Relaxed point defects in MgC20N2F28 (P-1)

Each is one defect in a periodic cell, named by the atoms that it adds and removes. Nearby atoms may have rearranged, and its site needn't be the most stable one. Unless it was free, the lattice is the bulk crystal's, which may come from another functional.

B in place of one C atom (BC39F56Mg2N4, charge -1), loosely relaxed in r2SCAN+rVV10:
102
Lattice="-4.0493 9.5132 -0.0533 -1.9193 -4.723 9.2583 7.2109 4.6154 9.0317" pbc="T T T"
F -0.668 3.659 1.33
C -1.307 4.836 1.436
N -3.407 8.49 1.541
C -2.693 7.291 1.602
C -2.549 4.896 2.043
C -3.235 6.098 2.103
C 1.318 1.171 2.37
C 0.516 -0.137 2.709
C -1 0.22 2.808
F 1.038 2.243 3.109
F -1.317 1.203 3.648
F -1.745 8.497 3.989
C -3.034 8.877 4.034
F -0.323 4.364 4.115
F -3.748 7.835 4.483
F 0.289 6.398 4.595
F 0.914 0.356 5.004
C -0.415 5.353 5.04
F -1.712 5.731 5.087
F 1.903 3.506 5.459
F -0.447 2.473 6
F 2.337 5.548 6.035
F -4.247 5.616 6.109
C 1.589 4.484 6.316
C 0.074 4.852 6.42
F 1.043 8.134 6.461
F -1.463 -1.312 6.566
F 4.555 3.644 6.635
F -0.294 10.464 6.566
F -2.772 1.029 6.71
F -2.044 3.752 6.722
C -0.722 3.54 6.756
C -0.191 8.131 6.988
C -0.863 9.343 7.045
N -0.048 5.731 7.537
C -0.75 6.936 7.466
F 1.984 4.041 7.576
C 1.93 -0.105 7.677
F -4.61 4.123 7.667
F 1.295 1.074 7.768
C 4.595 6.976 7.942
F 2.14 12.59 7.911
C -2.028 7.051 8.035
F -0.419 3.185 8.059
C 3.931 8.186 8.056
C -2.7 8.258 8.129
F 3.996 5.878 8.444
F -2.633 5.955 8.538
F 2.737 8.271 8.66
F 0.152 -1.187 8.792
Mg 7.179 4.603 9.028
Mg 0.631 4.802 9.22
F 1.092 10.516 9.387
F -1.476 1.186 9.532
F 3.874 3.382 9.584
F -2.786 3.548 9.718
C 3.934 1.084 10.041
C 3.263 2.291 10.109
F 1.694 6.299 10.137
C -2.657 1.258 10.165
F -0.925 -3.196 10.306
C -3.348 2.455 10.264
F -0.072 8.265 10.422
C -0.694 9.455 10.516
F 5.83 5.277 10.554
F -0.81 5.377 10.603
C 1.982 2.447 10.679
N 1.317 3.638 10.653
C 2.107 0.035 11.164
C 1.45 1.254 11.212
F 3.349 5.78 11.48
C 2.005 5.922 11.511
F -3.341 5.751 11.583
F 4.121 8.394 11.585
F 1.532 -1.078 11.669
F 2.75 10.704 11.683
F 0.224 1.267 11.777
B 1.172 4.542 11.843
C -0.41 4.946 11.951
F 5.466 3.773 12.106
F -1.241 3.914 12.2
F 1.755 7.048 12.205
F -0.803 5.976 12.726
F 0.304 9.05 13.217
F 3.02 3.676 13.304
C 1.692 4.033 13.287
F 4.962 1.571 13.752
F 1.027 2.961 13.804
C 4.25 0.523 14.188
F 2.961 0.899 14.248
F 1.592 5.015 14.254
F 2.54 8.184 14.581
F 0.181 7.155 15.109
C 2.212 9.168 15.411
C 0.699 9.537 15.514
C -0.099 8.223 15.844
C 4.52 3.312 16.148
C 3.864 4.53 16.229
C 3.947 2.124 16.622
N 4.634 0.909 16.685
C 2.616 4.606 16.819
F 1.996 5.791 16.932

B in place of one C atom (BC39F56Mg2N4, charge +1), loosely relaxed in r2SCAN+rVV10:
102
Lattice="-4.0493 9.5132 -0.0533 -1.9193 -4.723 9.2583 7.2109 4.6154 9.0317" pbc="T T T"
F -0.708 3.613 1.286
C -1.339 4.79 1.402
N -3.387 8.476 1.541
C -2.7 7.265 1.596
C -2.584 4.859 2.008
C -3.254 6.07 2.09
C 1.335 1.144 2.394
C 0.532 -0.166 2.725
C -0.982 0.196 2.825
F 1.068 2.212 3.14
F -1.304 1.179 3.66
F -1.726 8.452 3.984
C -3.017 8.835 4.047
F -0.33 4.353 4.096
F -3.73 7.791 4.487
F 0.274 6.391 4.559
F 0.948 0.304 5.032
C -0.433 5.346 5.008
F -1.724 5.721 5.068
F 1.947 3.558 5.491
F -0.395 2.459 5.972
F 2.316 5.615 6.065
F -4.254 5.681 6.106
C 1.589 4.535 6.318
C 0.063 4.849 6.391
F 1.002 8.081 6.407
F -1.483 -1.311 6.577
F 4.566 3.653 6.62
F -0.258 10.457 6.616
F -2.814 1.028 6.69
C -0.711 3.516 6.71
F -2.027 3.703 6.687
C -0.211 8.114 6.964
C -0.833 9.342 7.087
N -0.142 5.703 7.523
C -0.786 6.924 7.474
F 1.965 4.109 7.615
F -4.599 4.161 7.638
C 1.994 -0.071 7.798
F 1.403 1.124 7.903
F 2.164 12.605 7.881
F -0.4 3.158 8.038
C 4.583 6.978 7.978
C -2.029 7.074 8.117
C 3.918 8.187 8.071
C -2.667 8.295 8.258
F 3.996 5.885 8.505
F -2.634 5.985 8.618
F 2.717 8.267 8.669
F 0.181 -1.131 8.895
Mg 0.538 4.685 9.129
Mg -5.957 4.8 9.188
F 1.135 10.774 9.369
F -1.493 1.149 9.523
F 3.761 3.432 9.74
F -2.773 3.523 9.728
C 4.003 1.157 10.032
C -2.682 1.22 10.144
F 1.64 6.191 10.144
F 0.153 8.362 10.14
C 3.221 2.321 10.202
C -3.356 2.424 10.249
F -0.902 -3.208 10.333
C -0.551 9.468 10.36
F 5.838 5.242 10.568
N 1.271 3.675 10.718
F -0.763 5.369 10.662
C 1.9 2.445 10.785
B 2.101 -0.095 11.123
C 1.357 1.268 11.243
F 3.256 5.67 11.515
C 1.941 5.869 11.479
F 4.065 8.352 11.518
F 1.599 -1.228 11.568
F -3.321 5.71 11.605
F 2.727 10.682 11.665
F 0.132 1.277 11.783
C 1.144 4.562 11.833
C -0.372 4.916 11.949
F 5.476 3.747 12.124
F -1.12 3.851 12.201
F 1.637 6.95 12.19
F -0.692 5.89 12.792
F 2.941 3.652 13.121
C 1.657 4.057 13.204
F 0.249 9.104 13.193
F 4.941 1.611 13.738
F 0.935 3.022 13.657
F 1.591 5.046 14.121
C 4.233 0.57 14.188
F 2.941 0.951 14.265
F 2.545 8.253 14.54
F 0.195 7.183 15.074
C 2.218 9.223 15.39
C 0.699 9.565 15.503
C -0.084 8.244 15.824
C 4.498 3.316 16.147
C 3.83 4.529 16.21
C 3.93 2.13 16.64
N 4.608 0.916 16.688
C 2.581 4.611 16.807
F 1.954 5.791 16.902

B in place of one C atom (BC39F56Mg2N4, atomic moments summing to 0.7 μB), loosely relaxed in r2SCAN+rVV10:
102
Lattice="-4.0493 9.5132 -0.0533 -1.9193 -4.723 9.2583 7.2109 4.6154 9.0317" pbc="T T T"
F -0.661 3.661 1.365
C -1.313 4.831 1.455
N -3.437 8.477 1.523
C -2.722 7.28 1.588
C -2.58 4.883 2.012
C -3.274 6.082 2.061
C 1.31 1.16 2.356
C 0.5 -0.146 2.69
C -1.013 0.225 2.789
F 1.042 2.232 3.099
F -1.327 1.208 3.628
F -1.766 8.49 3.974
C -3.06 8.861 4.016
F -0.368 4.317 4.132
F -3.77 7.81 4.447
F 0.247 6.366 4.547
F 0.88 0.331 4.997
C -0.453 5.329 5.03
F -1.745 5.705 5.097
F 1.9 3.513 5.446
F 2.333 5.566 5.977
F -0.418 2.471 6.104
F -4.244 5.63 6.096
C 1.589 4.509 6.273
C 0.076 4.869 6.409
F 0.992 8.191 6.38
F -0.373 10.508 6.544
F -1.441 -1.322 6.607
F 4.558 3.644 6.601
F -2.733 1.032 6.769
C -0.701 3.564 6.811
F -2.02 3.754 6.808
C -0.226 8.174 6.939
C -0.913 9.374 7.024
C -0.753 6.972 7.435
N -0.01 5.791 7.494
F -4.601 4.129 7.648
F 2.007 4.091 7.558
C 1.9 -0.089 7.699
F 1.264 1.086 7.842
C 4.592 6.969 7.924
F 2.149 12.57 7.866
C -2.019 7.067 8.035
C 3.936 8.182 8.038
F -0.357 3.268 8.138
C -2.706 8.265 8.159
F 3.976 5.87 8.411
F -2.59 5.963 8.553
F 2.727 8.26 8.618
F 0.168 -1.189 8.862
Mg 0.75 4.885 9.108
F 1.042 10.401 9.232
F 3.848 3.3 9.36
F -1.439 1.22 9.653
F -2.794 3.556 9.753
C 3.928 1.031 9.925
C 3.274 2.242 9.946
C -2.659 1.267 10.218
F 1.701 6.303 10.177
F -0.929 -3.203 10.294
C -3.361 2.458 10.285
F -0.121 8.255 10.425
F -0.741 5.226 10.498
F 5.814 5.278 10.535
C -0.705 9.447 10.503
C 2.074 2.45 10.676
N 1.506 3.672 10.665
C 2.142 0.073 11.247
C 1.543 1.313 11.341
F 4.075 8.372 11.518
F -3.345 5.736 11.565
F 3.321 5.77 11.555
C 1.985 5.913 11.554
F 2.689 10.678 11.596
F 1.579 -1.001 11.811
B 1.171 4.518 11.894
C -0.415 4.851 11.872
F 0.36 1.404 11.95
F -1.222 3.809 12.119
F 5.44 3.78 12.082
F 1.681 7 12.261
F -0.837 5.886 12.605
F 0.314 9.083 13.181
F 3.006 3.66 13.333
C 1.685 4.033 13.349
F 4.963 1.598 13.748
F 1.018 2.991 13.903
C 4.26 0.543 14.175
F 2.964 0.908 14.234
F 1.596 5.063 14.249
F 2.552 8.196 14.56
F 0.175 7.161 15.053
C 2.221 9.178 15.393
C 0.704 9.536 15.492
C -0.094 8.22 15.807
C 4.535 3.307 16.17
C 3.888 4.529 16.257
C 3.95 2.114 16.619
N 4.626 0.894 16.672
C 2.629 4.607 16.826
F 2.011 5.794 16.938
Mg 1.233 9.388 18.207

Al in place of one C atom (AlC39F56Mg2N4, charge -1), loosely relaxed in r2SCAN+rVV10:
102
Lattice="-4.0493 9.5132 -0.0533 -1.9193 -4.723 9.2583 7.2109 4.6154 9.0317" pbc="T T T"
C -0.958 4.968 1.49
N -3.423 8.377 1.506
C -2.595 7.26 1.605
C -2.207 4.906 2.078
C -3.025 6.022 2.099
C 1.11 1.089 2.396
F -2.604 3.754 2.633
C 0.376 -0.271 2.67
F 0.749 2.119 3.157
F -1.595 0.917 3.507
C -3.249 8.765 4.027
F -0.218 4.472 4.071
F -1.935 8.485 4.075
F -3.912 7.665 4.4
F 0.206 6.534 4.611
F 0.557 0.213 5.003
C -0.432 5.427 5.008
F -1.754 5.707 5.011
F 1.922 3.625 5.444
F -0.423 2.539 5.873
F -4.26 5.5 6.037
F 2.279 5.684 6.024
C 1.565 4.593 6.299
C 0.037 4.916 6.383
F 0.955 8.173 6.494
F -0.437 10.468 6.5
F -1.307 -1.496 6.623
F 4.539 3.544 6.602
F -2.052 3.746 6.644
C -0.724 3.574 6.664
F -2.398 0.933 6.977
C -0.298 8.153 6.974
C -0.995 9.35 6.999
C -3.051 -0.161 7.406
C -0.856 6.955 7.449
N -0.159 5.751 7.52
C 1.8 -0.091 7.634
F -4.608 3.965 7.558
F 1.958 4.165 7.559
F 1.152 1.08 7.707
F 2.139 12.452 7.853
F -0.411 3.188 7.955
C 4.702 6.929 7.969
C -2.134 7.074 8.017
C -2.808 8.278 8.122
C 4.141 8.179 8.171
F 4.003 5.84 8.333
F -2.737 5.978 8.525
F 2.928 8.326 8.719
F 0.069 -1.164 8.831
Mg 0.513 4.806 9.194
F 3.825 3.097 9.343
F 0.873 10.139 9.315
F -1.22 1.48 9.638
F -2.797 3.689 9.718
F 1.541 6.427 9.876
C 3.742 0.844 9.991
C 3.157 2.097 9.97
C -2.422 1.439 10.228
F -1.096 -3.263 10.326
C -3.235 2.554 10.294
F 5.731 5.044 10.4
F -0.444 8.059 10.518
C 1.923 2.396 10.586
N 1.356 3.631 10.562
F -0.928 5.41 10.606
C -0.954 9.304 10.568
F -2.118 -0.855 10.66
F 3.45 6.201 10.969
C 2.125 6.354 11.238
C 1.897 0.033 11.274
C 1.35 1.302 11.27
F -3.542 5.739 11.648
F 2.944 10.494 11.623
C 6.052 4.599 11.696
F 1.976 7.612 11.691
F 1.265 -0.978 11.91
F 5.36 3.482 11.876
F 0.211 1.502 11.98
Al 1.28 4.676 11.998
C -0.664 5.171 12.062
F -1.522 4.159 12.347
F -1.164 6.279 12.641
F 0.186 8.968 13.188
F 4.948 1.458 13.708
F 3.426 3.781 13.665
C 2.123 4.228 13.748
C 4.207 0.439 14.167
F 2.936 0.866 14.275
F 1.479 3.317 14.545
F 2.2 5.387 14.51
F 2.499 8.09 14.456
F 0.143 7.047 15.045
C 2.195 9.052 15.321
C 0.686 9.42 15.466
C -0.119 8.11 15.799
C 4.705 3.196 16.257
N 4.654 0.766 16.653
C 4.048 2.025 16.651
C 2.916 4.581 17.025
F 2.358 5.796 17.173
Mg 1.261 9.244 18.165

Al in place of one C atom (AlC39F56Mg2N4, charge +1), loosely relaxed in r2SCAN+rVV10:
102
Lattice="-4.0493 9.5132 -0.0533 -1.9193 -4.723 9.2583 7.2109 4.6154 9.0317" pbc="T T T"
F -0.593 3.627 1.421
N -3.382 8.442 1.439
C -1.254 4.792 1.464
C -2.677 7.239 1.508
C -2.568 4.831 1.9
C -3.265 6.029 1.903
C 1.324 1.077 2.403
C 0.503 -0.233 2.645
C -1.012 0.129 2.702
F 1.056 2.105 3.199
F -1.367 1.073 3.569
F -1.806 8.357 3.959
C -3.106 8.711 3.965
F -0.541 4.176 4.173
F -3.821 7.627 4.3
F 0.161 6.206 4.503
F 0.777 0.12 4.995
C -0.56 5.215 5.042
F -1.831 5.643 5.142
F 1.87 3.497 5.473
F -0.432 2.35 6.042
F -4.307 5.757 6.04
F 2.228 5.551 6.059
C 1.51 4.46 6.316
F 0.908 7.934 6.268
C -0.014 4.758 6.424
F -0.32 10.317 6.385
F 4.514 3.732 6.569
F -1.413 -1.208 6.709
F -2.076 3.595 6.736
F -2.776 1.117 6.816
C -0.759 3.415 6.761
C -0.274 8.004 6.892
C -0.878 9.249 6.976
F -4.629 4.106 7.434
C -0.828 6.852 7.485
F 1.913 4.031 7.601
N -0.201 5.615 7.554
C 2.013 -0.106 7.776
F 2.122 12.695 7.83
F 1.476 1.116 7.931
C 4.605 7.016 7.955
C 3.904 8.208 8.012
F -0.447 3.072 8.096
C -2.031 7.054 8.182
C -2.615 8.301 8.339
F 4 5.897 8.4
F 2.668 8.253 8.527
F -2.641 5.993 8.751
F 0.906 10.836 8.941
F 0.309 -1.064 9.113
Mg -5.852 4.823 9.129
Mg 0.497 4.594 9.157
F 3.642 3.359 9.581
F 0.479 8.428 9.797
C 3.963 1.121 9.871
F -1.28 1.206 9.877
F -2.647 3.536 9.879
F 1.665 6.123 10.011
C 3.194 2.277 10.192
C -2.556 1.236 10.304
C -3.27 2.423 10.323
C -0.317 9.376 10.286
F -0.897 -3.204 10.353
F 5.846 5.222 10.458
N 1.335 3.688 10.798
F -0.727 5.407 10.758
C 1.99 2.48 10.963
F 4.044 8.309 11.325
F 2.653 10.613 11.318
C 1.941 5.949 11.369
F 3.26 5.815 11.463
F -3.34 5.619 11.609
C 1.566 1.408 11.716
Al 2.506 -0.313 11.866
F 5.438 3.665 11.931
C 1.215 4.642 11.862
C -0.3 4.945 12.031
F 1.561 7.087 11.958
F -1.022 3.867 12.292
F 1.714 -1.619 12.432
F 0.404 1.559 12.36
F -0.603 5.897 12.903
F 3.058 3.785 13.14
F -0.119 9.279 13.147
C 1.826 4.324 13.257
F 4.857 1.704 13.711
F 1.068 3.472 13.962
F 1.951 5.457 13.982
C 4.105 0.781 14.265
F 2.423 8.408 14.294
F 2.867 1.231 14.432
F 0.161 7.285 15.02
C 2.16 9.292 15.255
C 4.702 0.14 15.525
C -0.134 8.33 15.79
C 4.552 3.402 16.246
C 3.862 4.604 16.291
N 4.671 0.986 16.677
C 3.981 2.202 16.688
C 2.576 4.647 16.802
F 1.913 5.812 16.869

Al in place of one C atom (AlC39F56Mg2N4, atomic moments summing to 0.5 μB), loosely relaxed in r2SCAN+rVV10:
102
Lattice="-4.0493 9.5132 -0.0533 -1.9193 -4.723 9.2583 7.2109 4.6154 9.0317" pbc="T T T"
F -0.658 3.614 1.289
C -1.313 4.783 1.394
N -3.437 8.424 1.53
C -2.717 7.229 1.578
C -2.557 4.825 1.999
C -3.25 6.025 2.064
C 1.296 1.095 2.367
C 0.499 -0.213 2.707
C -1.014 0.144 2.821
F 1.023 2.162 3.111
F -1.328 1.113 3.677
F -1.741 8.429 3.964
C -3.035 8.798 4.025
F -0.287 4.383 4.098
F -3.737 7.748 4.472
F 0.234 6.437 4.606
F 0.914 0.272 5.002
C -0.434 5.358 5.029
F -1.743 5.681 5.071
F 1.879 3.47 5.495
F -0.479 2.487 6.022
F 2.333 5.536 5.962
F -4.226 5.634 6.144
C 1.579 4.49 6.293
C 0.067 4.864 6.407
F 1.002 8.179 6.399
F -0.363 10.489 6.509
F -1.437 -1.313 6.606
F 4.561 3.662 6.609
F -2.765 1.026 6.673
C -0.732 3.56 6.769
F -2.047 3.775 6.79
C -0.221 8.162 6.949
C -0.903 9.367 7.016
N -0.033 5.766 7.511
C -0.75 6.963 7.451
F 1.995 4.104 7.584
C 1.912 -0.09 7.693
F -4.602 4.122 7.68
F 1.274 1.084 7.806
C 4.597 6.982 7.926
F 2.14 12.594 7.885
C 3.926 8.191 8.012
F -0.381 3.212 8.081
C -2.004 7.073 8.069
C -2.685 8.274 8.184
F 3.996 5.89 8.444
F -2.569 5.976 8.616
F 2.727 8.274 8.607
F 0.204 -1.176 8.925
Mg 7.164 4.571 9.033
Mg 0.653 4.778 9.119
F 1.044 10.851 9.315
F -1.498 1.153 9.482
F 3.709 3.43 9.722
F -2.798 3.514 9.725
C 3.936 1.148 10.046
C -2.675 1.213 10.128
F 0.492 8.441 10.121
C 3.14 2.307 10.219
C -3.368 2.407 10.244
F 1.801 6.218 10.161
F -0.956 -3.256 10.306
C -0.416 9.405 10.437
F 5.798 5.216 10.577
N 1.259 3.739 10.701
F -0.677 5.545 10.677
C 1.844 2.471 10.803
C 1.194 1.376 11.344
C 2.021 5.894 11.506
F 4.12 8.312 11.529
Al 2.052 -0.316 11.574
F -3.362 5.663 11.556
F 3.328 5.654 11.607
F 2.733 10.616 11.641
F -0.078 1.593 11.78
C 1.172 4.607 11.827
C -0.321 5.041 11.954
F 5.449 3.693 12.113
F -1.136 4.019 12.179
F 1.73 6.996 12.196
F 1.615 -1.561 12.524
F -0.596 6.01 12.82
F 2.913 3.623 13.143
C 1.654 4.1 13.211
F 0.364 9.079 13.212
F 0.88 3.121 13.697
F 4.992 1.604 13.768
F 1.655 5.113 14.112
C 4.295 0.551 14.196
F 2.987 0.905 14.211
F 2.567 8.206 14.586
F 0.186 7.177 15.079
C 2.236 9.182 15.43
C 0.719 9.547 15.517
C -0.093 8.238 15.827
C 4.53 3.312 16.147
C 3.868 4.53 16.191
C 3.955 2.124 16.623
N 4.635 0.906 16.693
C 2.609 4.607 16.762
F 1.985 5.792 16.851

Zn in place of one C atom (C39F56Mg2N4Zn, charge -2), loosely relaxed in r2SCAN+rVV10:
102
Lattice="-4.0493 9.5132 -0.0533 -1.9193 -4.723 9.2583 7.2109 4.6154 9.0317" pbc="T T T"
F -0.814 3.816 1.339
C -1.474 4.978 1.473
C -2.91 7.412 1.696
N -3.701 8.567 1.655
C -2.692 5.018 2.128
C 1.241 1.307 2.193
C -3.381 6.213 2.253
C 0.437 0.058 2.718
F 1.085 2.424 2.923
C -1.032 0.514 2.991
F -1.201 1.568 3.791
F -1.725 8.727 3.884
C -2.999 9.147 4.021
F -0.491 4.393 4.149
F 0.263 6.415 4.44
F -3.685 8.143 4.599
F 1.055 0.674 4.942
C -0.477 5.45 4.999
F -1.747 5.907 5.077
F 1.834 3.637 5.385
F 2.333 5.665 5.963
F -0.44 2.617 6.149
C 1.561 4.615 6.245
F 0.845 8.396 6.192
F -0.639 10.621 6.333
F 4.61 3.446 6.436
C 0.061 5.017 6.385
F -4.242 5.638 6.418
F -2.066 3.928 6.723
C -0.742 3.736 6.822
C -0.345 8.332 6.822
F -1.339 -1.599 6.917
F -2.592 0.745 6.854
C -1.079 9.501 6.928
N 0.031 5.983 7.436
C -0.78 7.124 7.371
F 1.959 4.163 7.502
F -4.586 3.838 7.597
C 1.774 -0.004 7.678
F 2.155 12.21 7.673
F 1.045 1.122 7.774
C 4.565 6.806 8.024
C -2.003 7.176 8.049
C 3.912 8.022 8.008
F -0.478 3.487 8.143
C -2.733 8.34 8.205
F 2.635 8.093 8.402
F 3.871 5.734 8.475
F -2.465 6.054 8.638
F 0.181 -1.169 8.969
Mg 0.822 5.258 9.152
Mg 6.218 4.085 9.264
C 3.661 1.955 9.512
F 1.751 10.325 9.515
F -1.678 1.389 9.582
F 4.569 3.314 9.701
F -3.056 3.699 9.744
F 0.241 8.029 9.829
C 0.354 10.403 9.82
F -1.1 -3.14 10.192
C -2.866 1.423 10.207
C -3.586 2.603 10.31
Zn 1.91 2.213 10.359
C -0.216 9.27 10.37
N 1.358 3.998 10.544
F 2.043 6.471 10.495
F -0.726 5.661 10.744
F 5.636 5.507 10.784
C 2.587 -0.376 11.104
C 1.544 0.482 11.14
F -3.418 5.825 11.336
F 4.022 8.498 11.689
F -1.132 3.777 11.777
C 1.13 4.616 11.752
C 1.913 6 11.797
F -1.566 7.94 11.757
C -0.41 4.905 11.878
F 2.676 10.812 11.962
F 0.567 0.16 12.101
F 3.179 5.859 12.24
F 5.423 4.133 12.477
F 1.347 7.001 12.479
F 2.818 3.36 12.931
F -0.879 5.578 12.941
C 1.567 3.855 13.038
F 0.757 2.818 13.313
F 0.37 9.218 13.254
F 5.005 1.666 14.013
F 1.556 4.67 14.14
C 4.295 0.567 14.324
F 2.999 0.934 14.405
F 2.621 8.359 14.452
F 0.298 7.107 14.809
C 2.255 9.12 15.504
C 0.724 9.412 15.591
C -0.037 8.048 15.682
C 4.603 3.048 16.386
C 3.964 4.279 16.352
C 3.953 1.88 16.823
C 2.661 4.418 16.796
F 2.064 5.618 16.768
N 4.483 0.59 16.869

Zn in place of one C atom (C39F56Mg2N4Zn), loosely relaxed in r2SCAN+rVV10:
102
Lattice="-4.0493 9.5132 -0.0533 -1.9193 -4.723 9.2583 7.2109 4.6154 9.0317" pbc="T T T"
F -0.729 3.607 1.302
C -1.356 4.79 1.406
N -3.402 8.482 1.513
C -2.709 7.272 1.578
C -2.602 4.87 2.006
C -3.271 6.083 2.067
C 1.333 1.16 2.34
C 0.533 -0.146 2.684
C -0.981 0.216 2.793
F 1.073 2.229 3.079
F -1.297 1.214 3.616
F -1.718 8.506 3.956
C -3.014 8.871 4.011
F -0.237 4.346 4.087
F -3.712 7.815 4.452
F 0.227 6.405 4.618
F 0.924 0.342 4.987
C -0.427 5.309 5.02
F -1.743 5.608 5.035
F 1.828 3.331 5.609
F 2.321 5.423 5.914
F -0.575 2.459 6.001
F -4.211 5.633 6.094
C 1.557 4.413 6.319
C 0.05 4.818 6.41
F 1.042 8.093 6.389
F -0.249 10.446 6.512
F -1.439 -1.234 6.628
F 4.555 3.73 6.608
F -2.829 1.071 6.716
C -0.773 3.529 6.764
F -2.079 3.778 6.833
C -0.186 8.115 6.929
C -0.827 9.341 7.007
C -0.756 6.934 7.433
N -0.07 5.722 7.511
F -4.597 4.136 7.642
F 1.977 4.118 7.64
C 1.996 -0.069 7.697
F 1.406 1.131 7.828
C 4.608 6.972 7.922
F 2.14 12.634 7.861
C 3.914 8.167 8.017
F -0.391 3.155 8.066
C -2.005 7.086 8.051
C -2.64 8.311 8.184
F 4.031 5.864 8.432
F -2.602 6.007 8.6
F 2.712 8.22 8.612
F 0.251 -1.101 8.918
Mg 0.588 4.734 9.129
F 1.013 10.831 9.325
F -1.524 1.119 9.487
F -2.767 3.513 9.723
F 3.681 3.323 9.826
F 0.446 8.392 9.975
C 3.918 1.071 10.063
C -2.698 1.209 10.135
F 1.775 6.173 10.123
C -3.36 2.42 10.247
F -0.938 -3.2 10.277
C 3.108 2.215 10.295
C -0.453 9.308 10.37
F 5.821 5.24 10.538
N 1.255 3.705 10.716
F -0.693 5.519 10.693
C 1.804 2.426 10.847
C 1.137 1.32 11.345
F -3.328 5.725 11.506
C 2 5.886 11.475
F 4.045 8.372 11.536
Zn 2.023 -0.434 11.617
F 3.313 5.677 11.583
F 2.706 10.702 11.633
F -0.117 1.574 11.743
C 1.171 4.596 11.83
C -0.325 5.008 11.969
F 5.484 3.771 12.122
F 1.68 6.992 12.142
F -1.125 3.97 12.183
F -0.596 5.953 12.849
F 1.714 -1.616 12.918
F 2.951 3.634 13.116
C 1.686 4.094 13.2
F 0.422 9.183 13.156
F 0.927 3.104 13.691
F 5.006 1.694 13.793
F 1.682 5.107 14.099
C 4.311 0.613 14.17
F 3.006 0.956 14.186
F 2.547 8.208 14.553
F 0.154 7.227 15.046
C 2.234 9.195 15.39
C 0.725 9.586 15.489
C -0.105 8.288 15.799
C 4.524 3.356 16.16
C 3.83 4.555 16.219
C 3.969 2.151 16.618
N 4.677 0.949 16.668
C 2.567 4.604 16.782
F 1.913 5.773 16.877
Mg 1.248 9.399 18.201

Zn in place of one C atom (C39F56Mg2N4Zn, charge -1, atomic moments summing to 0.6 μB), loosely relaxed in r2SCAN+rVV10:
102
Lattice="-4.0493 9.5132 -0.0533 -1.9193 -4.723 9.2583 7.2109 4.6154 9.0317" pbc="T T T"
F -0.68 3.609 1.258
C -1.316 4.786 1.38
N -3.416 8.436 1.525
C -2.7 7.239 1.582
C -2.541 4.84 2.021
C -3.226 6.043 2.095
C 1.305 1.126 2.323
C 0.525 -0.187 2.69
C -0.99 0.156 2.825
F 1.02 2.197 3.048
F -1.304 1.135 3.674
F -1.702 8.477 3.939
C -2.992 8.851 4.011
F -0.258 4.4 4.097
F -3.69 7.809 4.49
F 0.252 6.45 4.634
F 0.972 0.34 4.971
C -0.414 5.365 5.035
F -1.728 5.685 5.062
F 1.854 3.423 5.551
F -0.516 2.493 6.009
F 2.338 5.496 5.965
F -4.228 5.619 6.13
C 1.573 4.464 6.315
C 0.065 4.862 6.417
F -1.447 -1.311 6.547
F 1.024 8.18 6.468
F -2.774 1.02 6.614
F 4.557 3.67 6.613
F -0.342 10.493 6.579
C -0.747 3.564 6.769
F -2.063 3.793 6.787
C -0.216 8.162 6.985
C -0.899 9.364 7.049
N -0.035 5.764 7.52
C -0.759 6.958 7.456
F 1.985 4.104 7.618
C 1.893 -0.101 7.68
F -4.612 4.123 7.681
F 1.245 1.068 7.772
C 4.613 6.988 7.926
F 2.137 12.597 7.885
C -2.03 7.062 8.036
C 3.949 8.2 8.018
F -0.402 3.203 8.07
C -2.722 8.256 8.133
F 4.019 5.9 8.459
F -2.603 5.958 8.563
F 2.765 8.29 8.639
F 0.136 -1.21 8.811
Mg 7.138 4.561 9.028
Mg 0.647 4.799 9.139
F -1.538 1.129 9.395
F 1.067 10.889 9.393
F -2.799 3.505 9.684
F 3.697 3.433 9.779
C 3.917 1.134 10.079
C -2.683 1.205 10.086
F 0.526 8.453 10.085
C 3.108 2.285 10.248
C -3.364 2.404 10.221
F 1.85 6.216 10.17
F -0.975 -3.253 10.255
C -0.45 9.377 10.417
F 5.804 5.214 10.581
N 1.225 3.747 10.7
F -0.653 5.605 10.688
C 1.794 2.451 10.788
C 1.1 1.362 11.281
Zn 1.963 -0.387 11.547
F -3.359 5.699 11.488
C 2.054 5.885 11.514
F 3.36 5.621 11.622
F 4.144 8.333 11.578
F -0.189 1.653 11.684
F 2.777 10.645 11.71
C 1.178 4.61 11.824
C -0.3 5.093 11.964
F 5.486 3.704 12.136
F -1.147 4.093 12.192
F 1.792 6.993 12.206
F 1.598 -1.672 12.784
F -0.535 6.056 12.839
F 2.901 3.584 13.141
C 1.648 4.077 13.199
F 0.403 9.076 13.203
F 0.853 3.118 13.686
F 4.999 1.607 13.765
F 1.668 5.091 14.112
C 4.298 0.538 14.173
F 3 0.892 14.198
F 2.563 8.186 14.596
F 0.175 7.173 15.082
C 2.226 9.172 15.426
C 0.713 9.545 15.506
C -0.102 8.24 15.82
C 4.529 3.311 16.109
C 3.868 4.528 16.156
C 3.962 2.127 16.603
N 4.635 0.907 16.682
C 2.621 4.612 16.75
F 2.003 5.801 16.84
